Relaxed structures: amorphous SiO2/HfO2 with an oxide layer of 75% Ta and 25% Nd

Each slab has the added oxide between SiO2 below and HfO2 above. Learned potentials melted, quenched and relaxed it. DFT then relaxed only its middle, for up to 12 steps.

A slab (Hf24Nd2O114Si24Ta6), relaxed in r2SCAN:
170
Lattice="10.5 0 0 0 10.5 0 0 0 30" pbc="T T F"
O 7.371 4.934 5.425
O 4.651 5.591 5.397
O 2.756 3.813 5.633
O 6.246 7.569 5.612
O 1.428 1.684 5.672
O 9.384 2.866 5.667
O 9.777 0.232 5.936
Si 6.162 5.963 5.914
O 4.251 1.66 6.099
Si 10.389 1.69 6.24
Si 3.29 5.213 6.216
O 2.093 6.323 6.228
O 6.211 10.37 6.238
Si 2.782 2.344 6.321
O 6.855 2.518 6.277
Si 8.045 3.649 6.253
O 8.3 8.687 6.385
O 0.492 8.458 6.575
Si 6.706 8.83 6.558
Si 5.757 1.38 6.712
Si 9.676 9.382 6.82
Si 1.117 7.121 7.266
O 6.214 5.723 7.519
O 8.59 4.231 7.693
O 3.717 4.89 7.746
O 10.267 6.33 7.752
O 10.495 1.789 7.872
O 2.528 2.356 7.94
O 6.161 8.542 8.055
O 5.701 1.542 8.325
O 9.468 9.701 8.391
Si 9.78 4.975 8.519
O 2.06 7.514 8.538
O 0.676 4.146 8.557
Si 5.046 5.304 8.551
Si 1.121 2.605 8.714
O 5.42 3.986 9.444
O 4.773 6.657 9.402
Si 5.544 8.079 9.454
Si 5.802 2.422 9.701
O 4.609 9.378 9.829
Si 9.838 9.909 9.934
O 9.234 5.328 9.987
Si 1.593 8.022 10.047
O 0.921 9.515 10.057
O 9.411 0.902 10.287
O 1.267 2.331 10.292
O 7.225 2.398 10.471
O 4.743 1.559 10.643
O 6.674 7.855 10.602
O 0.454 7.098 10.692
Si 5.042 0 10.928
O 8.979 8.997 10.983
O 6.656 10.364 11.036
O 2.826 7.972 11.081
Si 10.186 5.795 11.22
Si 8.498 1.79 11.31
Si 0.574 3.136 11.529
O 9.475 3.075 11.537
O 0.88 4.722 11.497
Si 7.44 8.999 11.464
O 4.342 9.903 12.307
Si 3.61 8.397 12.403
O 9.262 6.013 12.525
O 8.382 1.055 12.723
O 4.738 7.345 12.818
O 1.163 2.511 12.884
O 7.26 8.835 13.06
O 3.527 1.601 13.576
O 2.531 8.74 13.585
Si 2.424 2.708 13.843
O 2.986 4.259 13.896
Si 9.362 6.175 14.148
O 0.385 6.814 14.338
Hf 6.114 7.54 14.269
Nd 8.388 10.431 14.65
Hf 4.257 0.135 14.723
O 8.073 6.979 14.678
O 6.186 0.757 14.786
O 9.361 4.768 14.976
Ta 1.439 8.218 15.087
O 5.306 5.955 15.211
O 5.031 8.848 15.203
O 1.893 2.499 15.369
O 5.08 3.184 15.392
Ta 4.051 4.665 15.418
O 8.103 2.022 15.767
O 10.234 8.804 15.765
O 2.142 10.223 15.8
O 2.539 7.423 16.233
Ta 6.194 1.889 16.403
Hf 8.849 3.7 16.502
O 10.118 0.532 16.621
O 4.454 0.893 16.569
Ta 1.232 1.332 16.698
O 7.806 9.401 16.834
O 6.836 3.708 17.131
O 3.289 4.556 17.12
O 0.159 3.103 17.297
Ta 9.729 9.064 17.652
Nd 3.39 9.247 17.841
O 6.697 1.232 18.109
O 9.04 7.463 18.341
O 5.438 8.118 18.262
O 1.974 0.932 18.363
O 8.789 4.657 18.408
O 0.986 8.725 18.362
Hf 6.786 9.615 18.606
O 5.172 5.64 18.782
O 1.718 5.8 18.802
O 8.885 10.244 18.978
Hf 0.21 4.346 19.076
Hf 6.784 4.314 19.105
Ta 3.45 4.679 19.054
O 4.953 10.386 19.106
O 4.794 3.233 19.298
O 2.109 3.401 19.628
O 3.337 8.133 19.992
O 10.219 2.713 20.058
Hf 5.22 7.219 20.08
Hf 5.325 1.46 20.195
O 7.235 2.78 20.214
Hf 1.509 7.292 20.237
O 7.025 8.264 20.24
Hf 8.749 1.311 20.299
Hf 1.603 1.535 20.303
Hf 8.735 7.148 20.323
O 10.362 5.623 20.648
O 7.054 5.703 20.617
O 6.971 0.323 20.748
O 3.515 5.654 20.723
O 10.348 8.194 20.708
O 0.046 0.396 20.829
O 3.417 0.852 20.802
O 1.714 1.611 22.395
O 5.208 1.61 22.389
O 8.717 1.613 22.387
O 1.714 6.86 22.392
O 5.212 6.861 22.392
O 8.715 6.864 22.389
O 1.712 4.338 22.585
O 5.209 4.339 22.581
O 8.711 4.341 22.582
O 1.715 9.587 22.583
O 5.21 9.589 22.587
O 8.714 9.593 22.584
Hf 3.462 0.207 22.881
Hf 6.962 0.206 22.875
Hf 10.465 0.209 22.876
Hf 3.461 5.459 22.877
Hf 6.961 5.458 22.875
Hf 10.461 5.458 22.875
Hf 1.712 2.874 23.977
Hf 5.21 2.873 23.971
Hf 8.712 2.872 23.97
Hf 1.712 8.123 23.975
Hf 5.212 8.122 23.976
Hf 8.713 8.125 23.972
O 3.463 1.584 24.349
O 6.963 1.583 24.34
O 10.462 1.583 24.347
O 3.462 6.833 24.347
O 6.963 6.833 24.344
O 10.463 6.835 24.343
O 3.462 4.025 24.403
O 6.959 4.022 24.396
O 10.459 4.024 24.401
O 3.461 9.274 24.407
O 6.962 9.274 24.4
O 10.463 9.276 24.401

A slab (Hf24Nd2O114Si24Ta6), relaxed in r2SCAN:
170
Lattice="10.5 0 0 0 10.5 0 0 0 30" pbc="T T F"
O 0.847 8.879 5.228
O 0.932 1.259 5.444
O 0.265 6.257 5.555
O 2.784 7.264 5.571
Si 1.23 7.497 5.998
O 1.045 3.868 6.149
Si 0.783 10.255 6.079
O 8.918 4.305 6.217
O 5.348 8.243 6.181
O 4.71 5.647 6.308
Si 4.135 7.156 6.427
Si 10.377 4.962 6.462
Si 1.398 2.364 6.573
O 9.794 10.191 6.676
O 8.168 1.87 6.799
O 2.973 2.084 6.874
O 4.761 0.127 6.965
O 6.418 3.913 6.995
O 2.071 10.156 7.098
Si 7.937 3.423 7.172
Si 5.804 9.42 7.249
O 7.31 9.97 7.18
Si 8.584 0.428 7.423
Si 3.33 0.616 7.504
Si 5.347 4.935 7.624
O 1.03 7.616 7.628
O 0.608 2.029 7.954
O 10.328 5.417 8.024
O 3.703 7.353 7.986
O 4.253 4.157 8.533
O 5.888 6.121 8.646
O 8.192 3.64 8.746
Si 0.256 6.779 8.793
O 5.713 8.797 8.752
O 9.165 0.664 8.944
Si 4.938 7.411 9.043
O 3.46 0.611 9.111
Si 0.04 1.434 9.319
O 9.548 7.598 9.459
O 1.418 6.514 9.907
O 1.128 0.533 10.027
Si 4.223 3.855 10.112
O 10.225 2.752 10.202
Si 8.811 3.504 10.263
O 6.441 0.635 10.49
O 4.123 7.265 10.46
Si 2.663 0.884 10.584
O 3.874 2.328 10.642
O 5.742 3.915 10.622
O 3.172 4.846 10.835
Si 2.757 6.4 10.809
Si 9.318 8.203 10.939
O 8.561 9.588 10.886
O 9.096 4.934 10.97
O 3.118 9.954 11.316
O 8.059 2.664 11.517
Si 7.198 10.152 11.493
Hf 5.776 2.161 11.611
O 0.214 8.312 11.745
O 8.399 7.221 11.836
O 2.07 1.682 11.99
O 6.185 8.992 12.015
Si 8.888 5.78 12.321
O 2.319 6.883 12.309
Ta 4.449 9.59 12.583
O 7.577 0.59 12.815
O 10.107 1.323 12.789
Si 0.874 7.344 12.844
O 4.824 0.812 12.94
Si 8.597 1.86 12.952
O 10.366 5.997 13.123
Si 1.101 1.801 13.229
O 6.021 3.211 13.214
O 7.859 5.229 13.391
O 0.929 3.277 13.948
Si 6.507 4.526 13.925
O 5.231 5.554 13.995
O 4 8.889 14.199
O 8.441 2.68 14.3
O 0.887 8.083 14.267
O 1.712 0.933 14.509
O 2.452 5.684 14.99
O 3.608 3.028 15.115
Hf 0.658 4.792 15.183
Ta 4.067 4.806 15.327
O 6.601 4.114 15.487
Ta 2.171 1.974 16.056
Ta 0.465 8.19 16.108
Ta 8.025 3.09 16.312
O 9.52 4.211 16.326
O 9.274 8.942 16.29
Nd 4.221 9.536 16.39
O 8.377 1.287 16.546
O 0.366 6.399 16.643
O 1.582 3.756 16.652
O 1.913 8.969 16.858
O 5.95 0.649 17.049
O 4.63 5.051 17.03
O 3.376 1.111 17.082
O 0.679 1.261 17.126
O 6.228 8.539 17.126
Hf 7.731 10.011 17.213
O 7.095 3.576 17.941
Nd 0.357 4.548 18.579
O 9.333 10.174 18.652
O 9.434 2.728 18.813
Hf 5.682 4.788 18.844
O 7.118 6.455 18.768
Ta 0.153 1.147 18.916
Hf 5.332 1.106 18.889
O 4.512 3.013 18.896
O 4.306 9.705 18.851
O 4.52 6.557 18.97
Hf 5.829 8.117 19.134
O 6.91 9.97 19.142
O 1.45 2.586 19.407
O 1.337 0.08 19.868
O 2.096 4.922 19.924
O 6.751 1.734 20.148
O 1.99 7.979 20.105
Hf 8.201 2.971 20.404
Hf 3.144 3.104 20.364
Hf 3.172 6.492 20.447
Hf 2.979 9.669 20.408
O 7.025 4.633 20.519
Hf 8.184 6.379 20.494
Hf 8.464 9.716 20.467
O 4.003 1.152 20.717
O 9.601 4.813 20.701
O 7.085 8.104 20.742
O 9.569 8.073 20.829
O 9.477 1.126 20.867
O 4.42 4.681 20.894
O 4.461 8.195 20.953
O 3.181 2.921 22.529
O 8.428 2.919 22.525
O 3.176 6.413 22.531
O 8.425 6.413 22.532
O 3.179 9.912 22.532
O 8.428 9.91 22.53
O 0.454 2.915 22.725
O 5.705 2.914 22.721
O 0.451 6.414 22.734
O 5.702 6.413 22.728
O 0.453 9.912 22.728
O 5.703 9.913 22.725
Hf 4.591 1.164 23.014
Hf 9.842 1.164 23.012
Hf 4.588 4.663 23.013
Hf 9.838 4.664 23.018
Hf 4.588 8.161 23.015
Hf 9.839 8.163 23.021
Hf 1.926 2.914 24.113
Hf 7.176 2.914 24.109
Hf 1.925 6.412 24.117
Hf 7.174 6.412 24.116
Hf 1.924 9.912 24.116
Hf 7.174 9.912 24.113
O 0.779 1.165 24.539
O 3.219 1.166 24.484
O 6.028 1.165 24.538
O 8.467 1.166 24.479
O 0.776 4.662 24.544
O 3.217 4.663 24.487
O 6.026 4.662 24.538
O 8.467 4.662 24.489
O 0.776 8.165 24.548
O 3.216 8.163 24.486
O 6.026 8.164 24.541
O 8.466 8.163 24.491
